Relaxed structures: Ru3Ba on amorphous Al2O3

The learned potential PET-MAD made the oxide and the electrode by melting and quenching. DFT then relaxed the atoms toward forces of 0.1 eV/Å.

A periodic stack of oxide and electrode (Al58Ba12O87Ru35), relaxed in r2SCAN:
192
Lattice="10.5 0 0 0 10.5 0 0 0 27.4804" pbc="T T T"
Al 9.119 9.181 0.048
O 6.267 3.702 0.193
O 9.001 4.724 0.228
O 2.852 8.143 0.207
Al 0.557 1.029 0.371
O 4.047 1.441 0.419
Al 5.773 1.995 0.388
Al 3.577 9.993 0.424
O 3.586 4.356 0.533
O 6.175 6.217 0.514
Al 2.92 6.131 0.607
O 1.757 10.271 0.683
Al 2.941 2.769 0.909
O 1.133 6.347 0.873
Al 1.159 8.337 0.916
Al 7.367 4.976 1.078
Al 10.141 5.549 1.392
O 5.029 9.438 1.44
Al 5.447 7.597 1.45
O 9.868 8.648 1.632
O 10.225 1.552 1.842
O 4.014 6.686 1.989
O 6.16 1.599 2.068
O 8.696 6.373 2.141
O 7.973 10.082 2.519
O 0.257 4.452 2.642
Al 6.196 10.34 2.556
O 2.379 2.69 2.657
O 6.58 7.907 2.748
O 1.876 8.159 2.709
Al 8.432 8.305 2.718
Al 0.587 2.721 2.846
O 7.295 4.383 2.752
Al 9.191 0.781 3.324
Al 6.563 2.866 3.337
Al 3.056 6.917 3.452
Al 8.028 5.806 3.785
O 2.642 5.247 3.922
O 7.826 1.808 4.047
Al 0.77 8.585 3.973
O 4.962 3.223 4.074
O 10.085 9.877 4.117
O 10.362 1.948 4.214
Al 3.114 3.457 4.238
O 5.647 9.915 4.172
Al 0.72 5.164 4.299
O 8.519 7.623 4.37
Al 5.871 7.997 4.46
O 9.393 5.126 4.745
O 6.408 6.233 4.683
O 0.806 6.927 4.722
O 4.031 7.782 4.712
O 1.312 3.729 5.258
O 1.524 9.191 5.48
O 7.029 3.677 5.636
Al 7.976 2.101 5.86
Al 0.218 2.388 5.875
O 3.502 2.483 5.864
Al 5.265 2.977 5.906
Al 10.436 10.195 5.948
Al 5.706 10.296 5.898
Al 3.123 8.65 6.045
Al 8.227 7.86 6.12
O 6.618 8.684 6.094
O 9.07 0.763 6.248
Al 6.468 5.285 6.157
O 6.238 1.428 6.32
O 1.156 1.023 6.546
Al 9.315 4.997 6.518
Al 0.735 7.376 6.521
O 4.003 10.129 6.479
O 9.363 3.235 6.688
O 9.815 8.536 6.662
O 5.037 4.564 6.824
O 7.92 6.147 6.844
Al 2.941 1.201 7.075
O 2.405 7.471 7.136
O 0.19 5.832 7.191
Ba 2.655 4.841 7.565
Ba 7.861 1.139 10.262
Ba 1.482 10.448 10.39
Ba 4.166 3.052 10.978
Ba 0.508 5.875 11.049
Ba 6.861 6.507 11.16
Ru 9.438 2.481 12.3
Ru 9.072 8.939 12.393
Ru 1.552 2.461 12.64
Ba 5.035 9.379 12.837
Ru 10.432 0.359 13.022
Ru 7.868 4.5 13.142
Ru 3.098 6.602 13.181
Ru 1.084 8.569 13.167
Ru 7.911 0.475 13.36
Ru 5.121 4.864 13.405
Ru 9.256 6.729 13.432
Ru 6.204 2.291 13.561
Ru 10.42 4.244 13.751
Ru 2.505 4.392 13.783
Ru 2.291 0.229 13.953
Ru 3.912 2.154 14.085
Ru 0.976 6.439 14.591
Ru 6.863 6.678 14.65
Ru 8.624 2.644 14.734
Ru 8.212 8.764 14.702
Ru 0.902 2.062 15.126
Ru 2.828 8.428 15.07
Ru 4.5 6.575 15.191
Ru 6.558 4.128 15.349
Ru 6.687 0.54 15.514
Ru 9.423 0.459 15.469
Ru 8.818 5.2 15.512
Ru 0.03 8.513 15.642
Ru 4.029 0.185 15.814
Ru 3.953 4.316 15.789
Ru 5.732 8.723 15.781
Ru 1.392 4.287 16.036
Ru 1.41 10.377 16.228
Ru 5.354 2.318 16.52
Ru 2.825 2.223 16.794
Ru 10.326 6.256 16.975
Ba 9.524 2.78 17.922
Ba 2.607 7.391 17.902
Ba 6.522 5.608 17.981
Ba 8.317 9.128 18.196
Al 10.244 6.25 19.457
Ba 3.87 1.927 19.639
O 6.543 7.474 19.907
O 3.598 8.99 20.182
O 0.174 2.665 20.305
O 1.206 5.596 20.505
Al 4.943 7.914 20.549
O 9.82 10.163 20.476
O 4.287 6.167 20.739
O 9.189 7.231 20.67
O 5.933 3.556 20.834
Al 0.027 1.124 21.071
Al 0.678 4.008 21.302
Al 9.883 8.69 21.442
Al 2.467 9.516 21.42
Al 5.564 5.096 21.545
Al 2.734 5.545 21.499
Al 7.454 7.459 21.494
O 1.664 0.582 21.728
O 2.433 3.783 21.8
O 1.115 8.391 21.763
O 5.785 8.394 22.03
Al 6.12 2.446 22.239
O 7.289 1.094 22.268
O 6.926 5.941 22.398
O 8.348 8.783 22.429
O 10.234 4.548 22.625
O 10.037 1.613 22.746
O 4.518 1.957 22.696
O 3.244 9.062 22.925
O 4.639 4.651 22.952
O 2.653 6.241 23.099
Al 7.437 10.095 23.201
Al 3.378 3.153 23.265
Al 1.891 7.784 23.337
O 7.244 3.318 23.384
Al 1.024 0.88 23.462
Al 4.867 8.696 23.471
Al 8.502 2.033 23.551
Al 7.041 4.98 23.999
Al 10.233 5.547 23.994
O 0.138 7.251 23.969
O 1.948 2.16 24.184
O 6.093 9.671 24.294
O 0.526 9.998 24.301
Al 4.12 5.615 24.413
O 8.29 0.467 24.489
O 4.615 7.372 24.547
O 8.591 5.363 24.794
O 3.187 4.111 24.88
O 2.152 8.086 25.096
O 5.766 5.07 25.245
Al 0.472 8.539 25.191
O 0.427 4.54 25.428
O 8.882 2.664 25.455
Al 1.741 3.33 25.524
Al 9.266 4.262 26.022
Al 3.611 7.927 26.002
Al 8.345 1.131 26.092
Al 6.199 9.813 26.083
O 4.478 9.492 26.375
O 3.822 6.205 26.521
O 6.642 1.006 26.668
O 0.002 8.36 26.821
O 7.517 8.993 26.902
Al 5.175 5.019 26.957
O 9.576 0.387 27.091
O 1.523 2.483 27.204

A periodic stack of oxide and electrode (Al58Ba12O87Ru35), relaxed in r2SCAN:
192
Lattice="10.5 0 0 0 10.5 0 0 0 27.2598" pbc="T T T"
O 4.944 2.488 0.093
O 0.067 7.501 0.198
O 7.143 4.165 0.254
Al 6.098 8.668 0.322
O 6.11 10.389 0.294
Al 5.454 4.199 0.499
O 0.775 1.759 0.561
Al 1.053 3.52 0.642
Al 2.798 5.55 0.808
O 7.837 8.282 0.78
Al 6.041 1.375 1.1
O 0.896 9.66 1.21
O 4.754 8.189 1.31
Al 8.295 3.551 1.353
O 10.039 4.044 1.41
O 2.615 3.845 1.557
O 7.766 1.829 1.678
O 1.974 6.679 1.935
Al 0.676 7.988 1.905
Al 1.161 0.715 1.992
O 5.221 4.27 2.331
Al 8.033 7.897 2.509
O 5.099 1.608 2.607
O 9.602 7.039 2.559
O 2.672 1.198 2.713
Al 3.746 2.97 2.669
O 8.155 4.613 2.823
Al 9.841 5.264 2.762
Al 8.49 0.762 2.925
O 6.553 6.964 2.911
Al 4.924 7.804 2.971
O 10.279 0.831 3.079
Al 6.518 5.186 3.215
O 7.968 9.547 3.237
Al 4.101 0.428 3.482
Al 2.05 6.582 3.745
O 0.809 5.101 3.777
O 3.908 6.59 3.79
O 1.157 8.171 3.837
O 4.724 9.313 3.957
O 3.158 3.443 4.357
O 8.315 1.381 4.56
Al 10.351 0.963 4.889
Al 1.537 3.913 4.962
O 6.696 5.149 4.954
O 4.088 1.077 5.095
O 0.22 2.683 5.114
Al 8.013 9.4 5.084
O 7.945 7.724 5.332
Al 0.67 8.927 5.446
O 9.654 9.88 5.426
O 2.228 6.167 5.519
O 1.427 0.094 5.558
Al 4.012 6.282 5.594
Al 4.11 2.784 5.811
Al 5.051 9.324 5.819
Al 7.324 1.597 5.999
O 9.458 5.371 5.984
Al 7.87 6.161 5.959
O 6.693 10.281 5.955
O 5.05 7.561 6.126
O 5.918 2.688 6.167
Al 2.92 0.578 6.402
Al 9.834 3.616 6.394
O 4.371 4.691 6.38
Al 0.628 6.094 6.432
Al 6.107 4.425 6.453
O 1.02 4.343 6.724
O 0.546 7.782 6.759
O 8.504 2.612 6.933
O 3.866 9.777 7.012
O 3.006 2.209 7.062
O 7.072 5.497 7.424
Ba 5.767 7.605 8.738
Ba 2.888 3.97 9.106
Ba 7.984 3.822 9.547
Ba 1.149 7.887 10.01
Ru 3.992 6.868 11.24
Ba 8.24 9.656 11.181
Ru 6.044 5.592 11.322
Ru 0.05 5.151 11.422
Ru 8.492 6.501 11.691
Ba 0.635 1.47 11.767
Ru 2.298 5.448 12.014
Ba 4.844 0.282 12.319
Ru 6.086 7.741 12.636
Ru 3.57 3.374 12.705
Ru 6.142 3.429 12.689
Ru 8.815 4.003 12.685
Ru 7.811 1.666 13.106
Ru 0.066 8.42 13.259
Ru 4.575 5.616 13.612
Ru 7.082 5.576 13.638
Ru 3.712 8.07 13.735
Ru 0.907 3.825 13.775
Ru 9.873 6.075 13.873
Ru 8.22 7.973 13.998
Ru 2.083 9.676 13.99
Ru 2.616 1.731 14.239
Ru 1.796 6.434 14.2
Ru 9.265 10.25 14.467
Ru 9.7 2.261 14.605
Ru 5.07 2.805 14.837
Ru 7.578 3.533 15.023
Ru 3.041 4.213 15.126
Ru 6.742 1.096 15.245
Ru 5.869 7.719 15.187
Ru 0.79 0.435 15.596
Ru 10.017 4.627 15.852
Ru 5.801 5.206 15.931
Ru 8.084 6.129 15.91
Ru 3.685 6.581 15.901
Ru 7.334 9.417 15.883
Ru 1.231 2.79 16.125
Ba 3.985 10.103 16.625
Ru 1.627 5.435 16.726
Ba 0.211 8.05 17.144
Ba 8.826 1.808 17.714
Ba 3.946 3.594 18.15
Ba 6.642 7.557 18.744
O 1.542 8.025 19.899
O 2.596 4.964 20.099
O 9.252 2.86 20.179
Al 2.608 6.699 20.278
O 5.747 10.043 20.279
O 4.235 7.451 20.597
O 6.351 2.668 20.764
Al 7.918 3.656 20.835
O 7.803 5.478 20.806
Al 9.334 6.671 20.79
O 1.349 2.293 20.893
Al 1.419 9.312 21.016
O 3.018 10.168 20.981
O 0.096 10.492 21.008
O 8.577 8.271 21.076
Al 4.521 9.138 21.1
Al 6.528 0.821 21.17
Al 10.129 1.784 21.25
O 3.719 2.702 21.295
Al 2.188 3.809 21.301
O 8.244 0.739 21.416
Al 2.664 1.283 21.582
Al 9.097 9.749 21.778
Al 5.173 3.471 21.874
O 5.289 5.288 22.006
O 2.493 6.544 22.181
Al 7.024 5.474 22.405
O 9.957 6.406 22.528
Al 4.23 6.752 22.542
O 7.645 3.791 22.651
O 1.196 8.811 22.734
O 5.73 0.655 22.768
O 4.846 8.507 22.779
O 10.187 2.468 22.951
Al 1.043 7.062 23.013
O 2.165 3.845 23.126
O 2.018 0.924 23.185
O 9.514 10.025 23.534
O 5.067 3.259 23.667
O 7.444 6.479 23.696
Al 8.805 3.112 23.87
Al 0.804 10.192 23.92
Al 1.318 2.403 24.015
Al 5.996 1.804 24.107
Al 5.206 9.75 24.121
Al 3.555 4.13 24.277
O 4.051 5.906 24.341
Al 9.367 6.123 24.275
O 7.756 1.731 24.54
O 6.978 9.429 24.601
O 0.671 6.562 24.655
O 9.29 4.469 24.784
Al 8.434 0.047 24.851
Al 7.175 7.68 24.917
O 4.922 0.83 25.082
O 0.463 1.274 25.1
O 4.167 8.741 25.224
O 2.839 2.86 25.334
O 8.817 7.467 25.459
O 1.206 9.372 25.466
Al 4.327 6.872 25.874
Al 3.805 1.605 26.216
O 6.026 7.407 26.214
Al 2.788 9.139 26.205
Al 1.071 6.623 26.322
O 9.322 10.135 26.379
Al 0.682 0.327 26.601
O 2.694 7.335 26.626
O 2.759 0.314 26.794
Al 9.196 8.424 26.886
O 1.445 5.018 26.97
O 4.328 5.42 27.13

A periodic stack of oxide and electrode (Al58Ba12O87Ru35), relaxed in r2SCAN:
192
Lattice="10.5 0 0 0 10.5 0 0 0 27.1572" pbc="T T T"
O 7.465 10.069 0.083
Al 3.211 1.694 0.263
O 4.141 3.242 0.315
Al 8.79 5.723 0.512
Al 1.54 5.901 0.464
O 5.213 7.99 0.473
O 4.538 0.375 0.577
Al 3.913 9.234 0.7
Al 5.82 3.65 0.808
O 8.142 4.029 0.75
Al 9.233 10.05 0.878
Al 6.243 0.433 1.016
O 9.38 1.287 1.037
O 6.655 2.12 1.046
O 10.417 5.412 1.041
O 7.78 6.901 1.126
O 1.731 7.492 1.251
O 0.609 9.901 1.273
Al 0.697 1.254 1.637
O 5.393 5.266 1.665
Al 6.192 6.978 1.683
Al 8.41 2.537 1.819
O 2.113 4.921 2.016
O 2.527 1.678 2.082
O 3.449 9.272 2.424
O 8.776 9.436 2.434
Al 3.786 5.135 2.496
O 10.349 2.885 2.609
Al 0.436 4.561 2.57
O 6.148 10.277 2.717
Al 2.388 7.897 2.832
O 3.744 6.753 3.247
O 6.377 7.731 3.33
O 7.649 2.462 3.369
O 0.309 0.549 3.536
Al 10.222 9.381 3.515
Al 3.151 2.335 3.571
Al 4.562 10.034 3.605
O 4.09 3.897 3.722
Al 7.471 9.316 3.653
O 1.077 8.237 3.965
O 4.507 1.253 4.107
O 10.364 5.111 4.078
Al 6.423 1.696 4.299
Al 0.097 2.088 4.318
Al 5.018 7.32 4.416
O 1.746 2.887 4.565
O 8.908 8.745 4.653
O 4.53 8.9 4.939
O 7.255 0.25 5.01
Al 4.794 4.233 5.374
O 5.493 5.908 5.431
O 6.034 2.983 5.536
O 2.196 6.095 5.546
Al 1.966 4.372 5.714
Al 9.793 5.176 5.69
Al 1.18 7.492 5.674
O 9.594 1.986 5.781
O 8.161 4.741 6.168
O 10.061 6.872 6.223
Al 8.886 8.217 6.311
Al 8.425 0.731 6.351
O 3.485 3.882 6.456
O 0.448 4.136 6.622
Al 6.842 5.887 6.683
O 1.494 8.742 6.821
O 1.195 0.94 6.876
Al 7.184 3.344 6.881
O 7.437 7.473 6.965
O 9.216 9.79 7.097
Ba 3.581 1.387 7.421
Al 0.322 2.398 7.436
O 7.508 1.753 7.473
O 6.288 4.611 7.792
Al 0.699 10.001 7.881
Ba 3.736 8.226 8.118
Ba 3.191 4.801 9.393
Ba 10.19 5.357 9.461
Ba 7.912 8.743 9.533
Ru 1.165 2.252 9.782
Ru 1.314 8.209 9.96
Ru 2.637 0.005 10.291
Ba 6.63 1.417 10.254
Ru 0.086 10.483 10.438
Ba 6.551 5.135 10.662
Ru 3.363 2.229 11.34
Ru 9.686 2.608 11.399
Ru 3.771 8.106 11.489
Ru 9.728 8.335 11.661
Ru 1.382 3.799 11.91
Ru 1.558 6.536 11.944
Ru 1.585 9.121 12.304
Ru 6.339 9.156 12.284
Ru 4.065 0.003 12.389
Ru 8.952 0.216 12.405
Ru 1.108 1.175 12.545
Ru 9.646 5.202 12.776
Ru 5.247 2.833 12.89
Ru 3.663 5.107 12.89
Ru 7.861 3.033 12.982
Ru 7.846 6.878 12.974
Ru 5.341 7.089 13.243
Ru 6.692 0.693 13.634
Ru 6.231 4.914 13.737
Ru 2.66 2.806 13.877
Ru 10.411 3.016 13.866
Ru 0.15 7.526 13.882
Ru 2.83 7.551 13.909
Ru 1.418 5.218 14.112
Ru 8.264 8.998 14.097
Ru 4.848 9.258 14.419
Ru 0.07 10.117 14.369
Ru 2.485 10.234 14.489
Ru 8.853 1.413 14.741
Ru 4.37 1.37 14.759
Ru 6.512 2.751 15.152
Ba 8.701 5.392 15.938
Ba 4.178 4.969 16.134
Ba 6.824 0.064 16.935
Ba 1.108 1.969 16.877
Ba 1.317 8.242 16.85
O 8.829 5.883 18.674
O 9.951 2.948 19.654
Al 9.347 4.568 19.749
O 0.14 8.338 19.684
Al 9.384 7.13 19.795
O 3.597 4.103 20.014
O 2.253 1.35 20.441
O 8.159 0.749 20.55
O 10.387 5.76 20.595
O 8.057 8.055 20.634
O 5.958 6.149 20.807
Al 8.855 2.296 20.888
Al 2.619 2.982 20.893
O 8.037 4.001 20.91
Al 4.429 5.245 21.008
Al 0.711 8.752 21.268
Al 8.322 9.73 21.324
O 3.104 6.38 21.454
O 2.364 9.306 21.499
Al 1.372 5.782 21.556
Al 2.899 0.526 21.835
Al 6.907 4.973 21.819
Al 6.595 7.615 21.772
O 1.611 4.068 21.967
O 9.96 9.689 22.128
O 5.391 4.156 22.247
O 0.944 7.322 22.389
Al 3.198 7.944 22.405
O 4.964 8.164 22.369
O 3.367 2.32 22.464
O 7.037 9.367 22.504
O 9.129 2.295 22.709
O 7.38 6.336 22.906
O 3.865 10.438 23.201
Al 4.905 2.773 23.296
Al 5.471 9.675 23.311
O 6.213 1.613 23.615
Al 2.309 3.842 23.651
O 9.823 5.303 23.785
Al 7.936 1.566 23.924
Al 9.855 3.519 23.864
Al 10.049 9.643 23.909
O 2.006 5.592 24.031
Al 0.508 6.666 24.116
O 9.652 7.893 24.225
O 2.818 8.137 24.157
O 0.965 2.894 24.414
Al 8.366 6.591 24.39
O 3.896 3.683 24.507
O 0.976 10.412 24.59
O 8.569 10.479 24.552
Al 3.241 9.845 24.914
O 8.556 2.887 25.02
O 5.078 9.301 25.057
Al 2.833 6.669 25.247
O 7.261 7.812 25.307
Al 1.404 1.436 25.409
O 4.635 6.366 25.355
O 3.133 1.069 25.592
Al 5.571 7.768 25.813
Al 8.144 9.246 25.83
O 8.5 5.578 25.909
Al 4.318 4.547 26.005
O 1.086 7.056 25.969
Al 7.786 3.984 26.111
O 6.078 4.184 26.259
O 2.836 5.374 26.592
O 2.703 9.123 26.589
O 9.705 8.984 26.654
O 1.344 1.805 27.134
Al 0.995 8.645 27.114
